Relaxed surfaces of VTe3 (Cmcm)

Miller indices refer to the conventional cell with roughly a = 3.6 Å, b = 13.5 Å, c = 8.5 Å. A slab's termination, or an adsorbate's site, needn't be the most stable one. Unless it was free, the lattice is the bulk crystal's, which may come from another functional.

A (010) slab (24 Te and 8 V atoms), relaxed in RPBE:
32
Lattice="3.5475 0 0 0 16.8338 0 0 0 25.7499" pbc="T T F"
Te 0 6.186 5.984
Te 0 14.603 5.984
Te 1.774 0.416 6.8
Te 1.774 3.54 6.8
Te 1.774 8.833 6.8
Te 1.774 11.957 6.8
V 1.774 6.186 8.029
V 1.774 14.603 8.029
V 0 1.978 8.361
V 0 10.395 8.361
Te 0 4.625 9.587
Te 0 7.749 9.586
Te 0 13.042 9.587
Te 0 16.166 9.586
Te 1.774 1.979 10.405
Te 1.774 10.396 10.405
Te 1.774 6.356 15.344
Te 1.774 14.773 15.344
Te 0 0.586 16.163
Te 0 3.711 16.163
Te 0 9.003 16.163
Te 0 12.128 16.163
V 0 6.357 17.389
V 0 14.774 17.389
V 1.774 2.149 17.721
V 1.774 10.566 17.721
Te 1.774 4.795 18.95
Te 1.774 7.919 18.95
Te 1.774 13.212 18.95
Te 1.774 16.336 18.95
Te 0 2.149 19.766
Te 0 10.566 19.766

A (010) slab with H added as an adsorbate (1 H, 48 Te and 16 V atoms), relaxed in RPBE with the first 44 atoms held:
65
Lattice="7.0951 0 0 0 16.8338 0 0 0 25.7499" pbc="T T F"
Te 0 6.186 4.734
Te 3.548 6.186 4.734
Te 0 14.603 4.734
Te 3.548 14.603 4.734
Te 1.774 0.416 5.55
Te 5.321 0.416 5.55
Te 1.774 3.54 5.55
Te 5.321 3.54 5.55
Te 1.774 8.833 5.55
Te 5.321 8.833 5.55
Te 1.774 11.957 5.55
Te 5.321 11.957 5.55
V 1.774 6.186 6.779
V 5.321 6.186 6.779
V 1.774 14.603 6.779
V 5.321 14.603 6.779
V 0 1.978 7.111
V 3.548 1.978 7.111
V 0 10.395 7.111
V 3.548 10.395 7.111
Te 0 4.625 8.337
Te 3.548 4.625 8.337
Te 0 7.749 8.336
Te 3.548 7.749 8.336
Te 0 13.042 8.337
Te 3.548 13.042 8.337
Te 0 16.166 8.336
Te 3.548 16.166 8.336
Te 1.774 1.979 9.155
Te 5.321 1.979 9.155
Te 1.774 10.396 9.155
Te 5.321 10.396 9.155
Te 1.774 6.356 14.094
Te 5.321 6.356 14.094
Te 1.774 14.773 14.094
Te 5.321 14.773 14.094
Te 0 0.586 14.913
Te 3.548 0.586 14.913
Te 0 3.711 14.913
Te 3.548 3.711 14.913
Te 0 9.003 14.913
Te 3.548 9.003 14.913
Te 0 12.128 14.913
Te 3.548 12.128 14.913
V 3.548 6.357 16.121
V 0 14.774 16.147
V 3.548 14.774 16.142
V 0 6.356 16.18
V 1.78 2.139 16.461
V 5.315 2.139 16.461
V 1.78 10.575 16.46
V 5.315 10.575 16.46
Te 1.821 4.742 17.713
Te 5.274 4.742 17.713
Te 1.824 7.972 17.713
Te 5.271 7.972 17.713
Te 1.769 13.208 17.7
Te 5.326 13.208 17.7
Te 1.769 16.34 17.7
Te 5.326 16.34 17.7
H 0 6.368 17.85
Te 0 2.177 18.506
Te 3.548 2.154 18.513
Te 0 10.536 18.506
Te 3.548 10.56 18.513

A (010) slab with H added as an adsorbate (1 H, 48 Te and 16 V atoms), relaxed in RPBE with the first 44 atoms held:
65
Lattice="7.0951 0 0 0 16.8338 0 0 0 25.7499" pbc="T T F"
Te 0 6.186 4.734
Te 3.548 6.186 4.734
Te 0 14.603 4.734
Te 3.548 14.603 4.734
Te 1.774 0.416 5.55
Te 5.321 0.416 5.55
Te 1.774 3.54 5.55
Te 5.321 3.54 5.55
Te 1.774 8.833 5.55
Te 5.321 8.833 5.55
Te 1.774 11.957 5.55
Te 5.321 11.957 5.55
V 1.774 6.186 6.779
V 5.321 6.186 6.779
V 1.774 14.603 6.779
V 5.321 14.603 6.779
V 0 1.978 7.111
V 3.548 1.978 7.111
V 0 10.395 7.111
V 3.548 10.395 7.111
Te 0 4.625 8.337
Te 3.548 4.625 8.337
Te 0 7.749 8.336
Te 3.548 7.749 8.336
Te 0 13.042 8.337
Te 3.548 13.042 8.337
Te 0 16.166 8.336
Te 3.548 16.166 8.336
Te 1.774 1.979 9.155
Te 5.321 1.979 9.155
Te 1.774 10.396 9.155
Te 5.321 10.396 9.155
Te 1.774 6.356 14.094
Te 5.321 6.356 14.094
Te 1.774 14.773 14.094
Te 5.321 14.773 14.094
Te 0 0.586 14.913
Te 3.548 0.586 14.913
Te 0 3.711 14.913
Te 3.548 3.711 14.913
Te 0 9.003 14.913
Te 3.548 9.003 14.913
Te 0 12.128 14.913
Te 3.548 12.128 14.913
V 0 6.376 16.135
V 3.548 6.369 16.143
V 0 14.759 16.136
V 3.548 14.76 16.144
V 1.765 2.141 16.518
V 5.33 2.141 16.518
V 1.772 10.569 16.469
V 5.323 10.569 16.469
Te 1.801 16.319 17.63
Te 5.294 16.319 17.63
Te 1.796 4.824 17.652
Te 5.299 4.824 17.652
Te 1.773 7.937 17.706
Te 5.323 7.937 17.706
Te 1.773 13.199 17.71
Te 5.322 13.199 17.71
Te 0 10.569 18.514
Te 3.548 10.568 18.519
Te 3.548 2.148 18.579
Te 0 2.274 18.669
H 0 0.664 19.299

A (010) slab with H added as an adsorbate (1 H, 48 Te and 16 V atoms), relaxed in RPBE with the first 44 atoms held:
65
Lattice="7.0951 0 0 0 16.8338 0 0 0 25.7499" pbc="T T F"
Te 0 6.186 4.734
Te 3.548 6.186 4.734
Te 0 14.603 4.734
Te 3.548 14.603 4.734
Te 1.774 0.416 5.55
Te 5.321 0.416 5.55
Te 1.774 3.54 5.55
Te 5.321 3.54 5.55
Te 1.774 8.833 5.55
Te 5.321 8.833 5.55
Te 1.774 11.957 5.55
Te 5.321 11.957 5.55
V 1.774 6.186 6.779
V 5.321 6.186 6.779
V 1.774 14.603 6.779
V 5.321 14.603 6.779
V 0 1.978 7.111
V 3.548 1.978 7.111
V 0 10.395 7.111
V 3.548 10.395 7.111
Te 0 4.625 8.337
Te 3.548 4.625 8.337
Te 0 7.749 8.336
Te 3.548 7.749 8.336
Te 0 13.042 8.337
Te 3.548 13.042 8.337
Te 0 16.166 8.336
Te 3.548 16.166 8.336
Te 1.774 1.979 9.155
Te 5.321 1.979 9.155
Te 1.774 10.396 9.155
Te 5.321 10.396 9.155
Te 1.774 6.356 14.094
Te 5.321 6.356 14.094
Te 1.774 14.773 14.094
Te 5.321 14.773 14.094
Te 0 0.586 14.913
Te 3.548 0.586 14.913
Te 0 3.711 14.913
Te 3.548 3.711 14.913
Te 0 9.003 14.913
Te 3.548 9.003 14.913
Te 0 12.128 14.913
Te 3.548 12.128 14.913
V 0.001 6.343 16.141
V 3.547 6.343 16.141
V 3.574 14.79 16.141
V 7.068 14.791 16.14
V 1.774 2.14 16.47
V 5.321 2.145 16.469
V 1.774 10.538 16.534
V 5.322 10.553 16.495
Te 1.774 13.159 17.49
Te 1.773 4.775 17.699
Te 5.322 4.779 17.702
Te 1.774 7.887 17.718
Te 5.321 7.88 17.705
Te 5.322 13.199 17.74
Te 5.32 16.332 17.72
Te 1.774 16.363 17.709
Te 3.55 2.141 18.521
Te 7.092 2.139 18.52
Te 3.572 10.481 18.558
Te 7.071 10.48 18.558
H 1.778 13.436 19.18

A (010) slab (48 Te and 16 V atoms), relaxed in RPBE with the first 44 atoms held:
64
Lattice="7.0951 0 0 0 16.8338 0 0 0 25.7499" pbc="T T F"
Te 0 6.186 4.734
Te 3.548 6.186 4.734
Te 0 14.603 4.734
Te 3.548 14.603 4.734
Te 1.774 0.416 5.55
Te 5.321 0.416 5.55
Te 1.774 3.54 5.55
Te 5.321 3.54 5.55
Te 1.774 8.833 5.55
Te 5.321 8.833 5.55
Te 1.774 11.957 5.55
Te 5.321 11.957 5.55
V 1.774 6.186 6.779
V 5.321 6.186 6.779
V 1.774 14.603 6.779
V 5.321 14.603 6.779
V 0 1.978 7.111
V 3.548 1.978 7.111
V 0 10.395 7.111
V 3.548 10.395 7.111
Te 0 4.625 8.337
Te 3.548 4.625 8.337
Te 0 7.749 8.336
Te 3.548 7.749 8.336
Te 0 13.042 8.337
Te 3.548 13.042 8.337
Te 0 16.166 8.336
Te 3.548 16.166 8.336
Te 1.774 1.979 9.155
Te 5.321 1.979 9.155
Te 1.774 10.396 9.155
Te 5.321 10.396 9.155
Te 1.774 6.356 14.094
Te 5.321 6.356 14.094
Te 1.774 14.773 14.094
Te 5.321 14.773 14.094
Te 0 0.586 14.913
Te 3.548 0.586 14.913
Te 0 3.711 14.913
Te 3.548 3.711 14.913
Te 0 9.003 14.913
Te 3.548 9.003 14.913
Te 0 12.128 14.913
Te 3.548 12.128 14.913
V 0 6.357 16.143
V 3.548 6.357 16.145
V 0 14.774 16.146
V 3.548 14.774 16.146
V 1.775 2.148 16.461
V 5.32 2.148 16.461
V 1.774 10.565 16.461
V 5.321 10.565 16.461
Te 1.773 4.8 17.705
Te 5.322 4.8 17.705
Te 1.773 7.913 17.705
Te 5.322 7.913 17.705
Te 1.774 13.217 17.706
Te 5.321 13.217 17.706
Te 1.774 16.33 17.706
Te 5.321 16.33 17.706
Te 0 2.153 18.503
Te 3.548 2.154 18.507
Te 0 10.561 18.503
Te 3.548 10.56 18.507
